Relaxed surfaces of RbReO4 (I41/a)

Miller indices refer to the conventional cell with roughly a = 5.9 Å, c = 13.4 Å. A slab's termination, or an adsorbate's site, needn't be the most stable one. Unless it was free, the lattice is the bulk crystal's, which may come from another functional.

A (001) slab (16 O, 4 Rb and 4 Re atoms), relaxed in r2SCAN:
24
Lattice="5.889 0 0 0 5.889 0 0 0 27.6253" pbc="T T F"
O 0.737 0.278 8.028
O 5.152 2.666 8.028
Rb 2.945 4.417 8.914
Re 0 1.472 9.028
O 4.656 0.719 9.994
O 1.233 2.225 9.994
O 4.643 3.72 11.174
O 1.246 5.114 11.174
Rb 2.945 1.472 12.215
Re 0 4.417 12.155
O 0.687 3.181 13.151
O 5.202 5.653 13.151
O 3.632 3.181 14.475
O 2.257 5.653 14.475
Rb 0 1.472 15.41
Re 2.945 4.417 15.471
O 1.698 3.72 16.451
O 4.191 5.114 16.451
O 1.712 0.719 17.631
O 4.177 2.225 17.631
Re 2.945 1.472 18.597
Rb 0 4.417 18.711
O 3.682 0.278 19.598
O 2.207 2.666 19.598

A (101) slab (16 O, 4 Rb and 4 Re atoms), relaxed in r2SCAN:
24
Lattice="5.889 0 0 -2.9445 7.1345 0 0 0 25.2872" pbc="T T F"
O 2.562 3.689 8.148
Rb 4.372 1.471 8.155
O 0.853 5.885 8.527
O -2.13 7.12 9.074
Re 1.448 4.43 9.237
O 0.123 3.34 9.5
O 2.719 1.498 10.47
Re 1.472 0.306 10.636
O 2.222 4.78 10.748
O -0.794 6.004 11.324
O 0.208 0.898 11.662
Rb 4.414 3.265 12.034
Rb 1.475 6.143 13.253
O 2.736 1.375 13.625
O 0.794 3.404 13.963
O 3.667 4.628 14.539
Re 1.473 1.968 14.651
O 0.225 0.775 14.817
O -0.123 6.068 15.788
Re -1.448 4.978 16.05
O 2.13 2.288 16.213
O -0.853 3.523 16.76
Rb 4.461 0.803 17.132
O 3.327 5.719 17.139

A (112) slab (24 O, 6 Rb and 6 Re atoms), relaxed in r2SCAN:
36
Lattice="7.7182 0 0 0 8.3284 0 0 0 26.2795" pbc="T T F"
O 4.024 0.732 7.988
O 7.496 0.289 8.817
O 1.955 6.867 9.125
O 7.052 5.871 9.376
Re 4.158 1.116 9.644
Rb 0.229 3.041 9.665
Rb 4.252 5.353 9.719
Re 0.363 7.241 9.671
O 5.182 2.514 9.809
O 2.585 1.528 10.26
O 4.801 8.084 10.514
O 1.818 4.758 11.427
O 0.388 7.602 11.369
O 5.177 4.523 12.301
O 7.36 2.761 12.539
O 4.748 1.806 12.984
Rb 1.933 0.996 13.116
Re 1.918 5.165 13.107
Re 5.8 3.164 13.172
Rb 5.785 7.332 13.164
O 2.971 6.523 13.296
O 0.358 5.568 13.741
O 2.541 3.805 13.978
O 7.33 0.726 14.91
O 5.9 3.57 14.853
O 2.917 0.245 15.766
O 5.133 6.801 16.02
O 2.536 5.814 16.471
Re 7.355 1.087 16.608
Rb 3.467 2.975 16.56
Rb 7.489 5.287 16.614
Re 3.56 7.212 16.635
O 0.666 2.457 16.904
O 5.763 1.462 17.155
O 0.222 8.039 17.463
O 3.695 7.597 18.292

A (114) slab (32 O, 8 Rb and 8 Re atoms), relaxed in r2SCAN:
48
Lattice="8.3284 0 0 4.1642 10.5637 0 0 0 28.1057" pbc="T T F"
O 8.072 5.277 8.052
Re 7.474 5.03 9.639
Rb 3.12 5.134 9.591
O 7.164 3.347 9.843
O 5.99 5.916 9.886
O 8.11 8.428 9.857
O 10.871 7.867 10.263
O 3.337 2.431 10.512
O 8.723 5.503 10.755
Rb 5.36 8.569 10.792
Re 9.476 8.715 10.867
O 9.813 10.404 10.872
O 2.596 0.185 12.053
Re 3.033 1.863 12.108
Rb 7.21 1.791 12.207
O 3.822 5.157 12.383
O 9.105 8.205 12.484
O 1.689 2.752 12.745
O 6.51 4.505 12.992
O 11.979 9.523 13.037
O 4.441 2.083 13.094
O 5.573 7.134 13.345
Rb 9.334 5.441 13.532
Re 5.146 5.46 13.456
Rb 7.322 9.12 14.573
Re 11.511 9.101 14.649
O 11.084 7.427 14.76
O 8.052 1.915 15.012
O 4.677 5.038 15.068
O 10.147 10.057 15.114
O 2.475 1.246 15.361
O 7.551 6.356 15.621
O 4.507 9.404 15.723
Rb 5.283 2.207 15.899
Re 1.131 2.134 15.998
O 1.568 3.813 16.053
O 6.844 4.157 17.234
Re 7.181 5.846 17.239
Rb 2.968 5.993 17.313
O 7.934 9.058 17.351
O 0.827 1.567 17.594
O 5.786 6.695 17.842
O 8.547 6.133 18.249
O 10.667 8.645 18.22
O 5.329 0.651 18.263
Rb 5.208 9.427 18.514
Re 9.183 9.532 18.467
O 8.584 9.284 20.053
